Relaxed structures from a DFT study of these cases:
- a single Pt adatom on bare TiN(111), ending in Ti
- a 2-atom Pt cluster on bare TiN(111), ending in Ti
- a 3-atom Pt cluster on bare TiN(111), ending in Ti
- a 4-atom Pt cluster on bare TiN(111), ending in Ti
- a 5-atom Pt cluster on bare TiN(111), ending in Ti
- a 6-atom Pt cluster on bare TiN(111), ending in Ti

They can include metastable forms and reference structures, such as a clean host or a free molecule. Learned potentials proposed many of the starting structures, and made any amorphous part.

A slab (N36O12Pt2Ti48, net moment 3.6 μB), relaxed in RPBE with the first 48 atoms held:
98
Lattice="10.3475 0 0 -5.1737 8.9612 0 0 0 26.7" pbc="T T F"
O 1.725 0 2
O 6.898 0 2
O -0.862 1.494 2
O 4.311 1.494 2
O 1.725 2.987 2
O 6.898 2.987 2
O -0.862 4.481 2
O 4.311 4.481 2
O -3.449 5.974 2
O 1.725 5.974 2
O -0.862 7.468 2
O 4.311 7.468 2
Ti 3.449 0 2.95
Ti 8.623 0 2.95
Ti 0.862 1.494 2.95
Ti 6.036 1.494 2.95
Ti -1.725 2.987 2.95
Ti 3.449 2.987 2.95
Ti 0.862 4.481 2.95
Ti 6.036 4.481 2.95
Ti -1.725 5.974 2.95
Ti 3.449 5.974 2.95
Ti -4.312 7.468 2.95
Ti 0.862 7.468 2.95
N 0 0 4.17
N 5.174 0 4.17
N 2.587 1.494 4.17
N 7.761 1.494 4.17
N 0 2.987 4.17
N 5.174 2.987 4.17
N -2.587 4.481 4.17
N 2.587 4.481 4.17
N 0 5.974 4.17
N 5.174 5.974 4.17
N -2.587 7.468 4.17
N 2.587 7.468 4.17
Ti 1.725 0 5.389
Ti 6.898 0 5.389
Ti -0.862 1.494 5.389
Ti 4.311 1.494 5.389
Ti 1.725 2.987 5.389
Ti 6.898 2.987 5.389
Ti -0.862 4.481 5.389
Ti 4.311 4.481 5.389
Ti -3.449 5.974 5.389
Ti 1.725 5.974 5.389
Ti -0.862 7.468 5.389
Ti 4.311 7.468 5.389
N 3.448 0.002 6.657
N 8.62 0.001 6.661
N 0.861 1.491 6.659
N 6.038 1.496 6.659
N -1.722 2.987 6.661
N 3.452 2.987 6.659
N 0.864 4.478 6.66
N 6.036 4.484 6.661
N -1.724 5.975 6.656
N 3.448 5.972 6.661
N 0.862 7.468 6.657
N 6.033 7.467 6.659
Ti 5.173 0.01 7.918
Ti 2.588 1.491 7.913
Ti 7.765 1.501 7.918
Ti 0.003 2.982 7.92
Ti 5.181 2.989 7.922
Ti -2.579 4.481 7.916
Ti 2.591 4.476 7.92
Ti 0.004 5.966 7.909
Ti 5.165 5.974 7.918
Ti -2.595 7.474 7.918
Ti 2.583 7.461 7.916
Ti 5.169 8.956 7.922
N -0.86 7.465 9.145
N 1.713 0.003 9.165
N 6.904 0.002 9.159
N -0.862 1.494 9.165
N 4.315 1.505 9.166
N 1.724 2.988 9.161
N 6.903 3 9.161
N -0.858 4.469 9.157
N 4.311 4.481 9.165
N 1.732 5.965 9.157
N 6.894 5.971 9.159
N 4.298 7.47 9.161
Ti 8.624 0.002 10.304
Ti 0.862 1.498 10.292
Ti 6.025 1.48 10.327
Ti 3.445 2.99 10.292
Ti 8.616 2.991 10.292
Ti 0.856 4.491 10.288
Ti 6.034 4.481 10.304
Ti -1.738 5.99 10.323
Ti 3.449 5.982 10.292
Ti -4.294 7.471 10.327
Ti 0.855 7.487 10.323
Ti -1.715 8.945 10.334
Pt -2.582 7.405 12.222
Pt 0.051 8.924 12.222

A slab (N36O12Pt3Ti48), relaxed in PBEsol with the first 48 atoms held:
99
Lattice="10.3475 0 0 -5.1737 8.9612 0 0 0 26.7" pbc="T T F"
O 1.725 0 2
O 6.898 0 2
O -0.862 1.494 2
O 4.311 1.494 2
O 1.725 2.987 2
O 6.898 2.987 2
O -0.862 4.481 2
O 4.311 4.481 2
O -3.449 5.974 2
O 1.725 5.974 2
O -0.862 7.468 2
O 4.311 7.468 2
Ti 3.449 0 2.95
Ti 8.623 0 2.95
Ti 0.862 1.494 2.95
Ti 6.036 1.494 2.95
Ti -1.725 2.987 2.95
Ti 3.449 2.987 2.95
Ti 0.862 4.481 2.95
Ti 6.036 4.481 2.95
Ti -1.725 5.974 2.95
Ti 3.449 5.974 2.95
Ti -4.312 7.468 2.95
Ti 0.862 7.468 2.95
N 0 0 4.17
N 5.174 0 4.17
N 2.587 1.494 4.17
N 7.761 1.494 4.17
N 0 2.987 4.17
N 5.174 2.987 4.17
N -2.587 4.481 4.17
N 2.587 4.481 4.17
N 0 5.974 4.17
N 5.174 5.974 4.17
N -2.587 7.468 4.17
N 2.587 7.468 4.17
Ti 1.725 0 5.389
Ti 6.898 0 5.389
Ti -0.862 1.494 5.389
Ti 4.311 1.494 5.389
Ti 1.725 2.987 5.389
Ti 6.898 2.987 5.389
Ti -0.862 4.481 5.389
Ti 4.311 4.481 5.389
Ti -3.449 5.974 5.389
Ti 1.725 5.974 5.389
Ti -0.862 7.468 5.389
Ti 4.311 7.468 5.389
N 3.451 0.003 6.61
N 0.854 1.497 6.613
N 6.047 1.495 6.607
N -1.726 2.993 6.617
N 3.451 2.988 6.609
N 0.86 4.477 6.611
N 6.045 4.493 6.612
N -1.723 5.978 6.617
N 3.452 5.975 6.616
N -4.315 7.477 6.612
N 0.872 7.46 6.612
N 3.448 8.959 6.617
Ti 5.201 0.002 7.822
Ti 10.344 0.004 7.848
Ti 2.57 1.495 7.829
Ti -0.003 2.988 7.848
Ti 5.202 2.988 7.822
Ti 2.571 4.474 7.837
Ti 0.005 5.955 7.84
Ti 5.179 5.995 7.842
Ti -2.604 7.478 7.838
Ti 7.757 1.495 7.85
Ti -2.584 4.5 7.86
Ti 2.589 7.452 7.861
N 4.321 1.497 8.986
N 4.32 4.485 8.991
N -0.855 7.469 8.991
N 1.71 0.004 9.063
N 6.905 0.008 9.068
N 9.481 1.496 9.076
N 1.711 2.992 9.064
N 6.905 2.986 9.067
N -0.859 4.487 9.084
N -3.446 5.994 9.071
N 1.727 5.962 9.071
N 4.315 7.467 9.085
Ti 0.862 1.501 10.141
Ti -1.73 2.998 10.141
Ti 3.442 8.958 10.142
Ti 3.465 0.024 10.15
Ti 6.006 1.5 10.199
Ti 3.466 2.978 10.15
Ti 0.865 4.493 10.158
Ti 6.027 4.49 10.166
Ti 3.48 5.921 10.197
Ti -1.693 6.036 10.196
Ti -4.308 7.47 10.159
Ti 0.852 7.469 10.166
Pt 4.442 4.324 12.013
Pt -0.737 7.643 12.01
Pt 4.336 1.504 12.063

A slab (N36O12Pt3Ti48), relaxed in PBEsol with the first 48 atoms held:
99
Lattice="10.3475 0 0 -5.1737 8.9612 0 0 0 26.7" pbc="T T F"
O 1.725 0 2
O 6.898 0 2
O -0.862 1.494 2
O 4.311 1.494 2
O 1.725 2.987 2
O 6.898 2.987 2
O -0.862 4.481 2
O 4.311 4.481 2
O -3.449 5.974 2
O 1.725 5.974 2
O -0.862 7.468 2
O 4.311 7.468 2
Ti 3.449 0 2.95
Ti 8.623 0 2.95
Ti 0.862 1.494 2.95
Ti 6.036 1.494 2.95
Ti -1.725 2.987 2.95
Ti 3.449 2.987 2.95
Ti 0.862 4.481 2.95
Ti 6.036 4.481 2.95
Ti -1.725 5.974 2.95
Ti 3.449 5.974 2.95
Ti -4.312 7.468 2.95
Ti 0.862 7.468 2.95
N 0 0 4.17
N 5.174 0 4.17
N 2.587 1.494 4.17
N 7.761 1.494 4.17
N 0 2.987 4.17
N 5.174 2.987 4.17
N -2.587 4.481 4.17
N 2.587 4.481 4.17
N 0 5.974 4.17
N 5.174 5.974 4.17
N -2.587 7.468 4.17
N 2.587 7.468 4.17
Ti 1.725 0 5.389
Ti 6.898 0 5.389
Ti -0.862 1.494 5.389
Ti 4.311 1.494 5.389
Ti 1.725 2.987 5.389
Ti 6.898 2.987 5.389
Ti -0.862 4.481 5.389
Ti 4.311 4.481 5.389
Ti -3.449 5.974 5.389
Ti 1.725 5.974 5.389
Ti -0.862 7.468 5.389
Ti 4.311 7.468 5.389
N 8.63 0.004 6.613
N 0.869 1.488 6.612
N 6.036 1.502 6.613
N -1.725 2.987 6.605
N 3.445 2.984 6.613
N 0.866 4.483 6.605
N 6.027 4.484 6.612
N -1.725 5.978 6.605
N 3.444 5.981 6.614
N 0.868 7.477 6.612
N 6.035 7.463 6.613
N -1.716 8.96 6.613
Ti 5.185 0.013 7.845
Ti 2.594 1.48 7.845
Ti 7.762 1.496 7.83
Ti 0.009 2.974 7.824
Ti 5.158 2.992 7.845
Ti 2.586 4.482 7.832
Ti 7.744 4.483 7.825
Ti 0.008 5.99 7.825
Ti 5.158 5.973 7.845
Ti -2.585 7.468 7.831
Ti 2.592 7.484 7.845
Ti -5.161 8.95 7.845
N -0.852 1.481 9.048
N 1.735 2.975 9.048
N 6.882 2.99 9.048
N -0.861 4.484 9.009
N 1.734 5.992 9.05
N 6.883 5.977 9.048
N -0.851 7.485 9.05
N 6.909 0.019 9.066
N 4.314 1.495 9.074
N 4.292 4.484 9.067
N 4.311 7.47 9.074
N -3.437 8.946 9.067
Ti 8.631 0.015 10.146
Ti 6.045 1.508 10.146
Ti 3.441 2.991 10.147
Ti 3.44 5.978 10.149
Ti -4.304 7.462 10.147
Ti -1.716 8.955 10.149
Ti 0.856 1.517 10.176
Ti -1.712 3.009 10.169
Ti 0.846 4.485 10.171
Ti 6.059 4.487 10.177
Ti -1.713 5.962 10.171
Ti 0.857 7.458 10.181
Pt -0.023 3.034 12.021
Pt -2.535 4.483 12.021
Pt -0.025 5.931 12.02

A slab (N36O12Pt3Ti48), relaxed in PBEsol with the first 48 atoms held:
99
Lattice="10.3475 0 0 -5.1737 8.9612 0 0 0 26.7" pbc="T T F"
O 1.725 0 2
O 6.898 0 2
O -0.862 1.494 2
O 4.311 1.494 2
O 1.725 2.987 2
O 6.898 2.987 2
O -0.862 4.481 2
O 4.311 4.481 2
O -3.449 5.974 2
O 1.725 5.974 2
O -0.862 7.468 2
O 4.311 7.468 2
Ti 3.449 0 2.95
Ti 8.623 0 2.95
Ti 0.862 1.494 2.95
Ti 6.036 1.494 2.95
Ti -1.725 2.987 2.95
Ti 3.449 2.987 2.95
Ti 0.862 4.481 2.95
Ti 6.036 4.481 2.95
Ti -1.725 5.974 2.95
Ti 3.449 5.974 2.95
Ti -4.312 7.468 2.95
Ti 0.862 7.468 2.95
N 0 0 4.17
N 5.174 0 4.17
N 2.587 1.494 4.17
N 7.761 1.494 4.17
N 0 2.987 4.17
N 5.174 2.987 4.17
N -2.587 4.481 4.17
N 2.587 4.481 4.17
N 0 5.974 4.17
N 5.174 5.974 4.17
N -2.587 7.468 4.17
N 2.587 7.468 4.17
Ti 1.725 0 5.389
Ti 6.898 0 5.389
Ti -0.862 1.494 5.389
Ti 4.311 1.494 5.389
Ti 1.725 2.987 5.389
Ti 6.898 2.987 5.389
Ti -0.862 4.481 5.389
Ti 4.311 4.481 5.389
Ti -3.449 5.974 5.389
Ti 1.725 5.974 5.389
Ti -0.862 7.468 5.389
Ti 4.311 7.468 5.389
N 3.443 0.001 6.605
N 0.855 1.49 6.613
N 6.038 1.499 6.605
N -1.72 2.988 6.613
N 3.448 2.99 6.609
N 0.866 4.478 6.613
N 6.042 4.485 6.613
N -1.723 5.975 6.612
N 3.449 5.969 6.614
N 0.863 7.465 6.61
N 6.033 7.463 6.614
N 3.447 8.96 6.612
Ti 5.166 0.013 7.818
Ti 2.581 1.495 7.836
Ti 7.764 1.505 7.839
Ti 0.003 2.988 7.845
Ti 5.175 2.993 7.835
Ti -2.567 4.475 7.842
Ti 2.59 4.475 7.843
Ti 0.012 5.966 7.835
Ti 5.171 5.971 7.844
Ti -2.599 7.47 7.838
Ti 2.586 7.453 7.835
Ti 5.168 8.941 7.842
N 4.299 1.516 9.04
N -0.858 7.462 9.03
N 1.727 8.955 9.03
N 1.711 0.005 9.062
N -0.858 1.495 9.056
N 1.72 2.986 9.068
N 6.9 3.001 9.061
N -0.85 4.469 9.07
N 4.314 4.484 9.068
N 1.728 5.967 9.07
N 6.895 5.971 9.055
N 4.315 7.451 9.069
Ti 3.446 2.993 10.133
Ti 0.853 4.486 10.139
Ti 3.45 5.985 10.138
Ti 8.614 0.019 10.17
Ti 0.853 1.497 10.153
Ti 6.029 1.472 10.153
Ti 8.594 2.949 10.198
Ti 6.038 4.491 10.153
Ti -1.736 5.993 10.17
Ti -4.265 7.474 10.198
Ti 0.842 7.505 10.191
Ti -1.701 8.958 10.153
Pt 7.673 1.309 12.018
Pt -2.388 7.45 12.017
Pt 0.02 8.921 12.07

A slab (N36O12Pt3Ti48, net moment 5 μB), relaxed in r2SCAN+rVV10 with the first 48 atoms held:
99
Lattice="10.3475 0 0 -5.1737 8.9612 0 0 0 26.7" pbc="T T F"
O 1.725 0 2
O 6.898 0 2
O -0.862 1.494 2
O 4.311 1.494 2
O 1.725 2.987 2
O 6.898 2.987 2
O -0.862 4.481 2
O 4.311 4.481 2
O -3.449 5.974 2
O 1.725 5.974 2
O -0.862 7.468 2
O 4.311 7.468 2
Ti 3.449 0 2.95
Ti 8.623 0 2.95
Ti 0.862 1.494 2.95
Ti 6.036 1.494 2.95
Ti -1.725 2.987 2.95
Ti 3.449 2.987 2.95
Ti 0.862 4.481 2.95
Ti 6.036 4.481 2.95
Ti -1.725 5.974 2.95
Ti 3.449 5.974 2.95
Ti -4.312 7.468 2.95
Ti 0.862 7.468 2.95
N 0 0 4.17
N 5.174 0 4.17
N 2.587 1.494 4.17
N 7.761 1.494 4.17
N 0 2.987 4.17
N 5.174 2.987 4.17
N -2.587 4.481 4.17
N 2.587 4.481 4.17
N 0 5.974 4.17
N 5.174 5.974 4.17
N -2.587 7.468 4.17
N 2.587 7.468 4.17
Ti 1.725 0 5.389
Ti 6.898 0 5.389
Ti -0.862 1.494 5.389
Ti 4.311 1.494 5.389
Ti 1.725 2.987 5.389
Ti 6.898 2.987 5.389
Ti -0.862 4.481 5.389
Ti 4.311 4.481 5.389
Ti -3.449 5.974 5.389
Ti 1.725 5.974 5.389
Ti -0.862 7.468 5.389
Ti 4.311 7.468 5.389
N 3.445 0 6.621
N 8.622 0 6.624
N 0.858 1.492 6.626
N 6.038 1.497 6.621
N -1.722 2.988 6.626
N 3.448 2.989 6.622
N 0.865 4.478 6.626
N 6.04 4.483 6.627
N -1.724 5.975 6.624
N 3.45 5.971 6.627
N 0.862 7.468 6.624
N 6.034 7.466 6.626
Ti 5.168 0.01 7.849
Ti 2.586 1.492 7.859
Ti 7.765 1.503 7.867
Ti 0.002 2.987 7.865
Ti 5.175 2.987 7.859
Ti -2.573 4.476 7.863
Ti 2.591 4.475 7.863
Ti 0.009 5.97 7.853
Ti 5.173 5.973 7.865
Ti -2.597 7.468 7.867
Ti 2.586 7.458 7.853
Ti 5.171 8.947 7.862
N 1.712 0.001 9.085
N -0.864 1.497 9.087
N 4.301 1.511 9.065
N 1.721 2.988 9.084
N 6.904 2.999 9.086
N -0.85 4.471 9.07
N 4.313 4.485 9.084
N -3.452 5.977 9.087
N 1.731 5.963 9.071
N -0.861 7.465 9.069
N 4.314 7.453 9.07
N 1.726 8.959 9.069
Ti 3.461 0.012 10.212
Ti 8.626 0.002 10.223
Ti 0.856 1.497 10.207
Ti 6.02 1.49 10.211
Ti 3.449 2.989 10.196
Ti 8.603 2.978 10.247
Ti 0.846 4.495 10.197
Ti 6.037 4.488 10.208
Ti -1.727 5.973 10.223
Ti 3.445 5.995 10.198
Ti -4.294 7.48 10.248
Ti 0.855 7.481 10.239
Pt 7.694 1.325 12.051
Pt -2.409 7.439 12.051
Pt 0.034 8.9 12.111

A slab (N36O12Pt3Ti48, net moment 1.2 μB), relaxed in RPBE with the first 48 atoms held:
99
Lattice="10.3475 0 0 -5.1737 8.9612 0 0 0 26.7" pbc="T T F"
O 1.725 0 2
O 6.898 0 2
O -0.862 1.494 2
O 4.311 1.494 2
O 1.725 2.987 2
O 6.898 2.987 2
O -0.862 4.481 2
O 4.311 4.481 2
O -3.449 5.974 2
O 1.725 5.974 2
O -0.862 7.468 2
O 4.311 7.468 2
Ti 3.449 0 2.95
Ti 8.623 0 2.95
Ti 0.862 1.494 2.95
Ti 6.036 1.494 2.95
Ti -1.725 2.987 2.95
Ti 3.449 2.987 2.95
Ti 0.862 4.481 2.95
Ti 6.036 4.481 2.95
Ti -1.725 5.974 2.95
Ti 3.449 5.974 2.95
Ti -4.312 7.468 2.95
Ti 0.862 7.468 2.95
N 0 0 4.17
N 5.174 0 4.17
N 2.587 1.494 4.17
N 7.761 1.494 4.17
N 0 2.987 4.17
N 5.174 2.987 4.17
N -2.587 4.481 4.17
N 2.587 4.481 4.17
N 0 5.974 4.17
N 5.174 5.974 4.17
N -2.587 7.468 4.17
N 2.587 7.468 4.17
Ti 1.725 0 5.389
Ti 6.898 0 5.389
Ti -0.862 1.494 5.389
Ti 4.311 1.494 5.389
Ti 1.725 2.987 5.389
Ti 6.898 2.987 5.389
Ti -0.862 4.481 5.389
Ti 4.311 4.481 5.389
Ti -3.449 5.974 5.389
Ti 1.725 5.974 5.389
Ti -0.862 7.468 5.389
Ti 4.311 7.468 5.389
N 3.446 0 6.656
N 8.622 0 6.658
N 0.859 1.491 6.66
N 6.037 1.496 6.656
N -1.722 2.987 6.66
N 3.449 2.987 6.657
N 0.865 4.481 6.66
N 6.04 4.482 6.66
N -1.724 5.975 6.658
N 3.448 5.972 6.66
N 0.862 7.468 6.657
N 6.035 7.465 6.66
Ti 5.166 0.013 7.908
Ti 2.588 1.492 7.918
Ti 7.763 1.505 7.922
Ti 0.005 2.988 7.918
Ti 5.175 2.985 7.918
Ti -2.57 4.475 7.918
Ti 2.591 4.474 7.918
Ti 0.01 5.972 7.913
Ti 5.171 5.971 7.918
Ti -2.598 7.471 7.922
Ti 2.584 7.458 7.913
Ti 5.17 8.944 7.918
N -0.861 7.464 9.146
N 1.727 8.958 9.145
N 1.714 0.004 9.168
N -0.857 1.497 9.157
N 4.301 1.511 9.158
N 1.722 2.987 9.162
N 6.9 2.999 9.168
N -0.848 4.472 9.159
N 4.312 4.483 9.162
N 1.729 5.967 9.162
N 6.893 5.972 9.157
N 4.311 7.452 9.159
Ti 8.624 0.014 10.318
Ti 0.856 1.502 10.296
Ti 6.032 1.476 10.321
Ti 3.444 2.997 10.285
Ti 8.605 2.966 10.338
Ti 0.853 4.488 10.278
Ti 6.031 4.491 10.297
Ti -1.737 5.98 10.317
Ti 3.447 5.987 10.278
Ti -4.284 7.473 10.337
Ti 0.847 7.495 10.349
Ti -1.707 8.956 10.321
Pt 7.734 1.338 12.22
Pt -2.442 7.411 12.219
Pt 0.03 8.905 12.289

A slab (N36O12Pt4Ti48), relaxed in PBEsol with the first 48 atoms held:
100
Lattice="10.3475 0 0 -5.1737 8.9612 0 0 0 26.7" pbc="T T F"
O 1.725 0 2
O 6.898 0 2
O -0.862 1.494 2
O 4.311 1.494 2
O 1.725 2.987 2
O 6.898 2.987 2
O -0.862 4.481 2
O 4.311 4.481 2
O -3.449 5.974 2
O 1.725 5.974 2
O -0.862 7.468 2
O 4.311 7.468 2
Ti 3.449 0 2.95
Ti 8.623 0 2.95
Ti 0.862 1.494 2.95
Ti 6.036 1.494 2.95
Ti -1.725 2.987 2.95
Ti 3.449 2.987 2.95
Ti 0.862 4.481 2.95
Ti 6.036 4.481 2.95
Ti -1.725 5.974 2.95
Ti 3.449 5.974 2.95
Ti -4.312 7.468 2.95
Ti 0.862 7.468 2.95
N 0 0 4.17
N 5.174 0 4.17
N 2.587 1.494 4.17
N 7.761 1.494 4.17
N 0 2.987 4.17
N 5.174 2.987 4.17
N -2.587 4.481 4.17
N 2.587 4.481 4.17
N 0 5.974 4.17
N 5.174 5.974 4.17
N -2.587 7.468 4.17
N 2.587 7.468 4.17
Ti 1.725 0 5.389
Ti 6.898 0 5.389
Ti -0.862 1.494 5.389
Ti 4.311 1.494 5.389
Ti 1.725 2.987 5.389
Ti 6.898 2.987 5.389
Ti -0.862 4.481 5.389
Ti 4.311 4.481 5.389
Ti -3.449 5.974 5.389
Ti 1.725 5.974 5.389
Ti -0.862 7.468 5.389
Ti 4.311 7.468 5.389
N 3.453 0.002 6.611
N 0.859 1.501 6.613
N 6.044 1.488 6.606
N -1.725 2.988 6.61
N 3.448 2.987 6.606
N 0.857 4.481 6.613
N 6.04 4.488 6.605
N -1.727 5.984 6.615
N 3.451 5.976 6.609
N -4.31 7.475 6.614
N 0.864 7.46 6.612
N 3.454 8.957 6.613
Ti 0.004 0.009 7.847
Ti 2.581 1.49 7.824
Ti 7.772 1.488 7.834
Ti -0.014 2.992 7.845
Ti 5.19 2.982 7.809
Ti -2.585 4.485 7.836
Ti 2.572 4.479 7.828
Ti -0.006 5.967 7.845
Ti 5.181 5.988 7.833
Ti -2.593 7.486 7.842
Ti 2.583 7.46 7.835
Ti 0.013 8.948 7.84
N 4.317 1.484 9.026
N 6.922 2.989 9.036
N 4.314 4.483 9.014
N 1.716 0.015 9.064
N -0.858 1.493 9.073
N 1.709 2.99 9.05
N -0.88 4.488 9.071
N -3.439 5.987 9.056
N 1.709 5.972 9.06
N -0.862 7.464 9.063
N 4.322 7.481 9.055
N 1.741 8.949 9.061
Ti 0.877 1.504 10.144
Ti 6.027 1.506 10.147
Ti -1.724 2.991 10.137
Ti 3.463 8.952 10.147
Ti 3.476 0.009 10.17
Ti 3.465 3.005 10.167
Ti 0.886 4.492 10.178
Ti 6.026 4.467 10.17
Ti -1.727 5.985 10.16
Ti 3.453 5.963 10.175
Ti 6.03 7.447 10.188
Ti 0.852 7.501 10.205
Pt 5.092 0.158 12.009
Pt 2.64 4.455 12.022
Pt 5.129 5.838 12.024
Pt 5.123 2.984 12.073

A slab (N36O12Pt4Ti48), relaxed in PBEsol with the first 48 atoms held:
100
Lattice="10.3475 0 0 -5.1737 8.9612 0 0 0 26.7" pbc="T T F"
O 1.725 0 2
O 6.898 0 2
O -0.862 1.494 2
O 4.311 1.494 2
O 1.725 2.987 2
O 6.898 2.987 2
O -0.862 4.481 2
O 4.311 4.481 2
O -3.449 5.974 2
O 1.725 5.974 2
O -0.862 7.468 2
O 4.311 7.468 2
Ti 3.449 0 2.95
Ti 8.623 0 2.95
Ti 0.862 1.494 2.95
Ti 6.036 1.494 2.95
Ti -1.725 2.987 2.95
Ti 3.449 2.987 2.95
Ti 0.862 4.481 2.95
Ti 6.036 4.481 2.95
Ti -1.725 5.974 2.95
Ti 3.449 5.974 2.95
Ti -4.312 7.468 2.95
Ti 0.862 7.468 2.95
N 0 0 4.17
N 5.174 0 4.17
N 2.587 1.494 4.17
N 7.761 1.494 4.17
N 0 2.987 4.17
N 5.174 2.987 4.17
N -2.587 4.481 4.17
N 2.587 4.481 4.17
N 0 5.974 4.17
N 5.174 5.974 4.17
N -2.587 7.468 4.17
N 2.587 7.468 4.17
Ti 1.725 0 5.389
Ti 6.898 0 5.389
Ti -0.862 1.494 5.389
Ti 4.311 1.494 5.389
Ti 1.725 2.987 5.389
Ti 6.898 2.987 5.389
Ti -0.862 4.481 5.389
Ti 4.311 4.481 5.389
Ti -3.449 5.974 5.389
Ti 1.725 5.974 5.389
Ti -0.862 7.468 5.389
Ti 4.311 7.468 5.389
N 3.463 0.003 6.611
N 0.864 1.493 6.611
N 6.034 1.497 6.62
N 3.449 2.999 6.61
N 8.623 2.981 6.609
N 0.861 4.482 6.619
N 6.036 4.485 6.612
N -1.71 5.975 6.61
N 3.444 5.984 6.613
N -4.306 7.469 6.609
N 0.862 7.469 6.62
N 3.445 8.957 6.612
Ti 2.609 1.497 7.823
Ti 7.76 1.475 7.841
Ti -0.017 2.98 7.842
Ti 5.157 2.999 7.842
Ti -2.566 4.48 7.822
Ti 2.586 4.502 7.842
Ti 5.156 5.985 7.832
Ti -2.553 7.469 7.831
Ti 5.157 8.955 7.832
Ti 5.176 0.011 7.867
Ti 0.001 5.967 7.868
Ti 2.585 7.469 7.854
N 1.734 2.988 8.999
N 6.905 2.993 8.998
N -3.437 5.983 8.989
N -3.436 8.959 8.99
N 6.895 0.008 9.094
N 4.317 1.499 9.076
N 9.478 1.481 9.058
N -0.857 4.481 9.077
N 4.303 4.5 9.058
N 1.722 5.972 9.095
N -0.857 7.47 9.083
N 4.294 7.471 9.069
Ti 0.857 7.471 10.147
Ti 3.431 0.006 10.194
Ti 8.622 0.015 10.154
Ti 0.884 1.469 10.153
Ti 6.064 1.569 10.204
Ti 3.44 2.999 10.163
Ti 8.611 2.986 10.16
Ti 0.888 4.418 10.201
Ti 6.055 4.518 10.154
Ti -1.745 5.98 10.197
Ti 3.449 5.976 10.158
Ti -4.299 7.476 10.15
Pt 1.869 2.761 12.018
Pt 7.048 3.232 12.016
Pt -3.381 6.082 12.057
Pt -3.374 8.879 12.059

A slab (N36O12Pt4Ti48), relaxed in PBEsol with the first 48 atoms held:
100
Lattice="10.3475 0 0 -5.1737 8.9612 0 0 0 26.7" pbc="T T F"
O 1.725 0 2
O 6.898 0 2
O -0.862 1.494 2
O 4.311 1.494 2
O 1.725 2.987 2
O 6.898 2.987 2
O -0.862 4.481 2
O 4.311 4.481 2
O -3.449 5.974 2
O 1.725 5.974 2
O -0.862 7.468 2
O 4.311 7.468 2
Ti 3.449 0 2.95
Ti 8.623 0 2.95
Ti 0.862 1.494 2.95
Ti 6.036 1.494 2.95
Ti -1.725 2.987 2.95
Ti 3.449 2.987 2.95
Ti 0.862 4.481 2.95
Ti 6.036 4.481 2.95
Ti -1.725 5.974 2.95
Ti 3.449 5.974 2.95
Ti -4.312 7.468 2.95
Ti 0.862 7.468 2.95
N 0 0 4.17
N 5.174 0 4.17
N 2.587 1.494 4.17
N 7.761 1.494 4.17
N 0 2.987 4.17
N 5.174 2.987 4.17
N -2.587 4.481 4.17
N 2.587 4.481 4.17
N 0 5.974 4.17
N 5.174 5.974 4.17
N -2.587 7.468 4.17
N 2.587 7.468 4.17
Ti 1.725 0 5.389
Ti 6.898 0 5.389
Ti -0.862 1.494 5.389
Ti 4.311 1.494 5.389
Ti 1.725 2.987 5.389
Ti 6.898 2.987 5.389
Ti -0.862 4.481 5.389
Ti 4.311 4.481 5.389
Ti -3.449 5.974 5.389
Ti 1.725 5.974 5.389
Ti -0.862 7.468 5.389
Ti 4.311 7.468 5.389
N 8.618 0.005 6.613
N 0.861 1.495 6.613
N 6.041 1.492 6.61
N 3.456 2.987 6.605
N 8.621 2.987 6.617
N 0.861 4.478 6.613
N 6.041 4.482 6.611
N -1.729 5.969 6.614
N 3.448 5.977 6.608
N -4.315 7.474 6.61
N 0.858 7.461 6.61
N -1.725 8.958 6.608
Ti 10.325 0.013 7.841
Ti 2.601 1.494 7.825
Ti 7.763 1.497 7.847
Ti -0.01 2.986 7.839
Ti 5.182 2.987 7.839
Ti -2.585 4.476 7.847
Ti 2.601 4.479 7.825
Ti -0.022 5.96 7.841
Ti 5.166 5.978 7.829
Ti -2.589 7.461 7.836
Ti 2.585 7.474 7.836
Ti -0.007 8.957 7.83
N 1.716 0.003 9.032
N 4.337 1.499 9.048
N 1.718 2.987 9.039
N 4.337 4.475 9.048
N 1.716 5.971 9.033
N 6.9 0.003 9.058
N 9.474 1.497 9.078
N 6.903 2.987 9.076
N -0.873 4.476 9.078
N -3.447 5.971 9.057
N -0.873 7.46 9.055
N 4.301 7.475 9.055
Ti 6.046 1.485 10.146
Ti -1.712 2.986 10.142
Ti 6.046 4.489 10.146
Ti 3.434 0.02 10.156
Ti 0.894 1.495 10.187
Ti 3.442 2.987 10.156
Ti 0.894 4.479 10.187
Ti -1.738 6.019 10.199
Ti 3.434 5.954 10.156
Ti -4.287 7.469 10.165
Ti 0.886 7.466 10.165
Ti 3.435 8.915 10.199
Pt 2.458 7.249 12.02
Pt -2.714 7.681 12.02
Pt 2.503 1.574 12.06
Pt 2.502 4.393 12.06
